Relaxed surfaces of NiIrGe2 (P21/m)

Miller indices refer to the conventional cell with roughly a = 5.4 Å, b = 3.5 Å, c = 6.1 Å, beta = 90.5°. A slab's termination, or an adsorbate's site, needn't be the most stable one. Unless it was free, the lattice is the bulk crystal's, which may come from another functional.

A (011) slab (16 Ge, 8 Ir and 8 Ni atoms), relaxed in r2SCAN+rVV10:
32
Lattice="5.2724 0 0 -0.0118 7.104 0 0 0 25.7064" pbc="T T F"
Ge 4.393 4.433 7.259
Ge 3.685 0.897 7.461
Ni 0.087 2.438 8.175
Ir 2.68 5.924 8.154
Ir 2.729 2.949 8.317
Ni 0.003 6.435 8.346
Ge 1.567 0.874 9.176
Ge 1.001 4.451 9.207
Ge 4.265 2.64 10.246
Ge 3.729 6.235 10.326
Ni 0.039 0.689 11.213
Ir 2.632 4.191 11.164
Ir 2.644 1.123 11.422
Ni 5.255 4.622 11.411
Ge 1.56 6.172 12.325
Ge 0.999 2.665 12.358
Ge 4.261 0.823 13.348
Ge 3.688 4.42 13.381
Ir 2.617 2.366 14.284
Ni -0.006 5.971 14.296
Ni 5.221 2.799 14.494
Ir 2.617 6.402 14.542
Ge 1.519 4.357 15.38
Ge 0.995 0.849 15.46
Ge 3.693 2.615 16.53
Ge 4.248 6.142 16.499
Ir 2.532 0.54 17.389
Ni 5.245 4.158 17.361
Ni 5.174 1.051 17.532
Ir 2.568 4.669 17.552
Ge 1.576 2.592 18.245
Ge 0.855 6.16 18.447

A (001) slab (12 Ge, 6 Ir and 6 Ni atoms), relaxed in r2SCAN+rVV10:
24
Lattice="3.5835 0 0 0 5.2724 0 0 0 31.767" pbc="T T F"
Ge 2.688 1.491 7.345
Ni 0.896 0.036 8.126
Ir 0.896 2.613 8.479
Ge 2.688 4.24 9.123
Ge 0.896 1.02 10.324
Ir 2.688 2.648 10.996
Ni 2.688 5.251 11.513
Ge 0.896 3.708 12.343
Ge 2.688 1.574 13.3
Ni 0.896 0.033 14.115
Ir 0.896 2.639 14.635
Ge 2.688 4.279 15.332
Ge 0.896 0.982 16.435
Ir 2.688 2.622 17.132
Ni 2.688 5.228 17.652
Ge 0.896 3.686 18.467
Ge 2.688 1.553 19.424
Ni 0.896 0.009 20.254
Ir 0.896 2.613 20.771
Ge 2.688 4.241 21.443
Ge 0.896 1.021 22.644
Ir 2.688 2.648 23.288
Ni 2.688 5.224 23.641
Ge 0.896 3.77 24.422

A (111) slab (16 Ge, 8 Ir and 8 Ni atoms), relaxed in r2SCAN+rVV10:
32
Lattice="6.375 0 0 2.0046 6.8153 0 0 0 24.807" pbc="T T F"
Ge 6.231 6.315 8.038
Ni 2.061 5.826 8.09
Ge 2.111 3.578 8.213
Ge 5.988 2.871 8.259
Ir 3.742 1.853 8.494
Ir 4.418 4.737 8.469
Ge 1.788 0.381 8.801
Ni 5.878 0.799 9.683
Ni 6.819 4.651 9.818
Ge 4.556 5.125 10.821
Ge 3.986 1.536 10.913
Ir 2.614 3.552 10.926
Ge 6.624 2.636 11.057
Ir 1.661 0.612 11.301
Ge 1.751 5.872 11.415
Ni 5.912 6.402 12.326
Ni 4.804 3.354 12.481
Ge 2.59 3.884 13.392
Ir 7.051 2.328 13.506
Ge 2.087 0.305 13.75
Ge 4.725 1.404 13.894
Ir 8.102 6.204 13.881
Ge 6.16 4.631 13.986
Ni 3.897 5.104 14.989
Ni 2.833 2.141 15.124
Ge 6.923 2.559 16.006
Ir 4.969 1.087 16.313
Ir 6.298 5.018 16.338
Ge 2.723 0.069 16.548
Ge 2.23 6.177 16.594
Ni 2.28 3.929 16.717
Ge 4.486 3.44 16.769

A (10-1) slab (24 Ge, 12 Ir and 12 Ni atoms), relaxed in r2SCAN+rVV10:
48
Lattice="7.1671 0 0 0 8.0808 0 0 0 25.5494" pbc="T T F"
Ge 4.491 4.269 7.103
Ge 0.906 5.081 7.144
Ge 0.902 1.314 7.701
Ge 4.49 1.673 7.887
Ir 2.432 3.199 7.893
Ir 6.547 3.2 7.893
Ni 0.891 7.217 8.211
Ni 4.488 7.512 8.416
Ni 2.656 1.005 9.536
Ni 6.32 0.998 9.533
Ir 4.49 5.017 9.467
Ir 0.894 4.999 9.61
Ge 2.693 6.687 9.678
Ge 6.274 6.695 9.697
Ge 2.686 3.392 10.289
Ge 6.286 3.383 10.3
Ge 0.897 1.244 11.13
Ge 4.494 1.269 11.074
Ni 0.916 3.644 11.938
Ni 4.472 3.643 11.877
Ge 4.486 5.995 11.888
Ge 0.903 6.068 11.886
Ir 2.739 7.753 11.944
Ir 6.234 7.74 11.972
Ir 4.53 1.548 13.523
Ir 0.858 1.535 13.552
Ge 2.694 3.219 13.61
Ge 6.278 3.292 13.608
Ni 2.681 5.644 13.557
Ni 6.292 5.645 13.618
Ge 2.7 8.044 14.365
Ge 6.27 8.019 14.421
Ge 0.911 5.895 15.206
Ge 4.479 5.905 15.196
Ge 0.904 2.601 15.818
Ge 4.49 2.592 15.798
Ir 2.703 4.288 15.885
Ni 0.941 0.202 15.959
Ni 4.445 0.209 15.962
Ir 6.275 4.271 16.028
Ni 6.276 1.776 17.079
Ni 2.706 2.071 17.284
Ir 1.165 6.089 17.602
Ir 4.218 6.087 17.602
Ge 6.275 7.614 17.608
Ge 2.695 7.973 17.794
Ge 2.692 4.206 18.351
Ge 6.273 5.019 18.392

A (10-2) slab (32 Ge, 16 Ir and 16 Ni atoms), relaxed in r2SCAN+rVV10 with the first 28 atoms held:
64
Lattice="7.1671 0 0 0 12.189 0 0 0 24.9332" pbc="T T F"
Ge 0.896 4.688 10.985
Ge 4.479 4.688 10.985
Ir 0.896 12.067 11.118
Ir 4.479 12.067 11.118
Ge 0.896 8.042 11.389
Ge 4.479 8.042 11.389
Ge 2.688 10.3 11.352
Ge 6.271 10.3 11.352
Ir 2.688 6.275 11.623
Ir 6.271 6.275 11.623
Ge 2.688 1.465 11.757
Ge 6.271 1.465 11.757
Ni 2.688 3.749 12.467
Ni 6.271 3.749 12.467
Ni 0.896 10.037 12.928
Ni 4.479 10.037 12.928
Ge 0.896 0.132 13.638
Ge 4.479 0.132 13.638
Ir 0.896 7.511 13.772
Ir 4.479 7.511 13.772
Ge 0.896 3.486 14.043
Ge 4.479 3.486 14.043
Ge 2.688 5.744 14.005
Ge 6.271 5.744 14.005
Ir 2.688 1.719 14.276
Ir 6.271 1.719 14.276
Ge 2.688 9.098 14.41
Ge 6.271 9.098 14.41
Ge 6.271 5.537 7.96
Ge 2.688 2.415 8.367
Ge 0.838 9.139 8.427
Ge 4.538 9.139 8.427
Ge 6.271 3.015 8.55
Ir 1.157 4.316 8.541
Ir 4.218 4.316 8.541
Ge 1.107 0.281 8.577
Ge 4.268 0.281 8.577
Ge 2.688 6.151 8.894
Ir 6.271 10.756 8.948
Ir 2.688 10.637 8.964
Ni 0.544 6.898 9.104
Ni 4.831 6.898 9.104
Ni 6.271 0.998 9.427
Ni 2.688 8.26 9.9
Ni 6.271 8.452 10.052
Ni 1.039 2.366 10.272
Ni 4.337 2.366 10.272
Ni 2.688 11.361 15.032
Ni 6.271 11.539 15.291
Ni 0.885 5.456 15.543
Ni 4.491 5.456 15.543
Ir 1.116 2.909 16.39
Ir 4.259 2.909 16.39
Ge 0.732 7.706 16.385
Ge 4.643 7.706 16.385
Ge 2.688 0.967 16.69
Ge 6.271 1.422 16.72
Ge 6.271 4.261 16.746
Ir 2.688 9.253 16.784
Ir 6.271 9.458 16.805
Ge 1.014 11.031 16.764
Ge 4.362 11.031 16.764
Ni 2.688 6.717 16.99
Ge 2.688 4.521 17.237
